Relaxed surfaces of BiP3Ba6 (Pmn21)

Miller indices refer to the conventional cell with roughly a = 11.8 Å, b = 8.6 Å, c = 8.2 Å. A slab's termination, or an adsorbate's site, needn't be the most stable one. Unless it was free, the lattice is the bulk crystal's, which may come from another functional.

A (010) slab (24 Ba, 4 Bi and 12 P atoms), relaxed in r2SCAN+rVV10:
40
Lattice="8.1025 0 0 0 11.6001 0 0 0 31.8088" pbc="T T F"
Ba 6.948 3.276 8.369
Ba 6.948 8.324 8.369
Ba 2.731 5.8 8.704
P 4.122 3.168 9.319
P 4.122 8.432 9.319
Ba 4.353 0 9.655
Bi 7.818 0 9.66
P 7.938 5.8 10.071
Ba 1.789 2.206 11.346
Ba 1.789 9.394 11.346
Ba 5.685 3.705 12.026
Ba 5.685 7.895 12.026
P 3.737 0 12.902
Ba 1.045 5.8 13.077
Ba 6.935 0 13.799
P 0.024 2.957 13.807
P 0.024 8.643 13.807
Bi 4.234 5.8 14.508
Ba 2.671 2.103 15.289
Ba 2.671 9.497 15.289
Ba 6.722 3.697 16.52
Ba 6.722 7.903 16.52
Bi 0.183 0 17.3
P 4.075 2.843 18.002
Ba 2.884 5.8 18.01
P 4.075 8.758 18.002
Ba 5.096 0 18.731
P 7.788 5.8 18.907
Ba 1.633 2.095 19.783
Ba 1.633 9.505 19.783
Ba 5.84 3.594 20.463
Ba 5.84 8.006 20.463
P 3.887 0 21.738
Bi 3.767 5.8 22.148
Ba 0.302 5.8 22.154
P 0.071 2.632 22.489
P 0.071 8.968 22.489
Ba 6.782 0 23.105
Ba 2.897 2.524 23.44
Ba 2.897 9.076 23.44

A (010) slab (24 Ba, 4 Bi and 12 P atoms), relaxed in r2SCAN+rVV10:
40
Lattice="8.1025 0 0 0 11.6001 0 0 0 32.412" pbc="T T F"
Ba 5.276 2.888 8.532
Ba 5.276 8.712 8.532
Ba 0.988 5.8 8.827
P 8.027 3.083 9.7
P 8.027 8.517 9.7
P 4.403 0 9.837
Ba 7.501 0 10.117
Bi 4.191 5.8 10.218
Ba 2.562 2.173 11.345
Ba 2.562 9.427 11.345
Ba 6.698 3.718 12.523
Ba 6.698 7.883 12.523
Bi 0.279 0 13.469
Ba 2.705 5.8 13.515
P 4.025 3.016 13.998
P 4.025 8.584 13.998
Ba 4.935 0 14.433
P 7.851 5.8 14.846
Ba 1.716 2.086 15.897
Ba 1.716 9.514 15.897
Ba 5.768 3.714 16.515
Ba 5.768 7.886 16.515
P 3.799 0 17.566
Ba 0.883 5.8 17.979
P 8.076 2.784 18.414
P 8.076 8.816 18.414
Ba 6.757 0 18.897
Bi 4.33 5.8 18.943
Ba 2.646 2.082 19.889
Ba 2.646 9.518 19.889
Ba 6.613 3.627 21.067
Ba 6.613 7.973 21.067
Bi 0.14 0 22.194
Ba 3.45 5.8 22.295
P 0.352 5.8 22.575
P 3.976 2.717 22.712
P 3.976 8.883 22.712
Ba 5.039 0 23.585
Ba 1.225 2.912 23.88
Ba 1.225 8.688 23.88

A (211) slab (36 Ba, 6 Bi and 18 P atoms), relaxed in r2SCAN+rVV10 with the first 20 atoms held:
60
Lattice="11.8535 0 0 -0.7766 16.567 0 0 0 27.6455" pbc="T T F"
Ba 8.381 13.392 12.041
Ba 3.248 1.663 12.441
Ba 4.257 10.015 12.455
Ba 9.723 4.471 12.667
Ba 0.983 7.078 13.009
P 0.86 3.645 13.476
Bi 6.56 3.364 13.753
P 4.005 7.272 13.936
P 9.864 7.363 13.939
P 3.549 15.6 13.891
Ba 0.647 14.404 14.028
P 9.543 15.601 13.983
P 1.493 11.246 14.146
Ba 6.521 16.525 14.194
Bi 7.041 11.066 14.322
Ba 6.962 7.203 15.131
Ba 10.393 10.239 15.134
Ba 4.257 12.913 15.41
Ba 3.248 4.642 15.479
Ba 11.499 1.475 15.605
Ba 2.911 0.835 8.048
Ba 9.101 6.243 8.535
Ba 9.481 14.481 8.545
Ba 3.523 8.53 8.63
Ba 6.699 10.845 8.648
P 3.894 3.044 9.646
P 6.533 7.848 9.644
P 9.742 3.508 9.711
Bi 0.306 7.74 9.69
P 3.813 11.385 9.675
P 9.457 11.715 9.691
Ba 6.958 2.09 10.075
Ba 0.947 4.264 10.064
Bi 0.662 15.373 10.274
P 7.081 15.662 10.317
Ba 0.692 11.454 10.536
Ba 4.14 14.346 10.917
Ba 10.582 0.768 11.373
Ba 5.114 5.623 11.431
Ba 8.906 9.043 11.459
Ba 2.826 9.187 16.23
Ba 8.688 13.681 16.438
Ba 10.522 5.565 16.473
Ba 4.345 0.555 16.71
Ba 7.26 3.53 17.451
P 6.343 15.586 17.468
Ba 6.816 10.169 17.96
Bi 0.549 15.735 17.958
P 10.246 2.821 18.058
P 9.825 11.05 18.114
P 4.242 3.363 18.212
Bi 1.338 6.71 18.228
P 7.518 6.906 18.167
P 3.939 11.525 18.247
Ba 0.824 12.268 18.239
Ba 9.728 0.053 18.982
Ba 1.311 3.099 19.188
Ba 4.642 6.161 19.307
Ba 10.164 8.264 19.326
Ba 4.381 14.235 19.387

A (100) slab (12 Ba, 2 Bi and 6 P atoms), relaxed in r2SCAN+rVV10 with the first 8 atoms held:
20
Lattice="8.1025 0 0 0 8.6519 0 0 0 25.3304" pbc="T T F"
P 4.034 2.117 10.767
P 8.086 6.535 10.833
Ba 1.676 3.98 11.63
Ba 2.66 8.004 11.573
Bi 0.179 1.568 13.7
Ba 4.988 2.817 13.7
P 3.788 5.789 13.7
Ba 6.837 6.981 13.7
Ba 0.745 5.835 7.899
Ba 2.886 1.781 7.95
Bi 3.938 7.049 8.274
P 0.235 2.957 8.809
Ba 6.623 0.521 9.797
Ba 5.772 4.614 9.882
Ba 2.449 8.225 15.603
Ba 1.67 4.072 15.687
P 4.175 2.106 16.696
P 7.925 6.474 16.666
Ba 5.206 5.08 16.991
Ba 6.942 0.796 17.097

A (001) slab (24 Ba, 4 Bi and 12 P atoms), relaxed in r2SCAN+rVV10 with the first 15 atoms held:
40
Lattice="8.6519 0 0 0 11.6001 0 0 0 31.021" pbc="T T F"
P 5.789 0 13.08
P 2.117 2.933 13.326
P 2.117 8.667 13.326
Bi 7.084 5.8 13.522
Ba 2.817 0 14.279
Ba 4.672 3.73 15.019
Ba 4.672 7.87 15.019
Ba 0.648 3.673 16.002
Ba 0.648 7.927 16.002
Ba 6.981 0 16.128
P 2.863 5.8 17.131
P 6.535 2.867 17.377
P 6.535 8.733 17.377
Bi 1.568 0 17.573
Ba 5.835 5.8 18.331
Ba 7.021 0 8.283
Ba 1.024 3.368 8.28
Ba 1.024 8.232 8.28
P 6.798 2.915 9.265
P 2.59 5.8 9.314
P 6.798 8.685 9.265
Bi 1.706 0 9.473
Ba 5.742 5.8 9.791
Ba 4.084 2.173 10.944
Ba 4.084 9.428 10.944
Ba 7.989 2.21 12.04
Ba 7.989 9.39 12.04
Ba 1.637 5.8 12.218
Ba 3.918 2.155 18.943
Ba 3.918 9.445 18.943
Ba 8.11 2.118 20.026
Ba 8.11 9.482 20.026
Ba 1.693 5.8 20.474
P 5.702 0 21.28
P 2.3 2.91 21.491
P 2.3 8.69 21.491
Bi 6.829 5.8 21.578
Ba 2.68 0 22.346
Ba 5.069 3.081 22.692
Ba 5.069 8.519 22.692
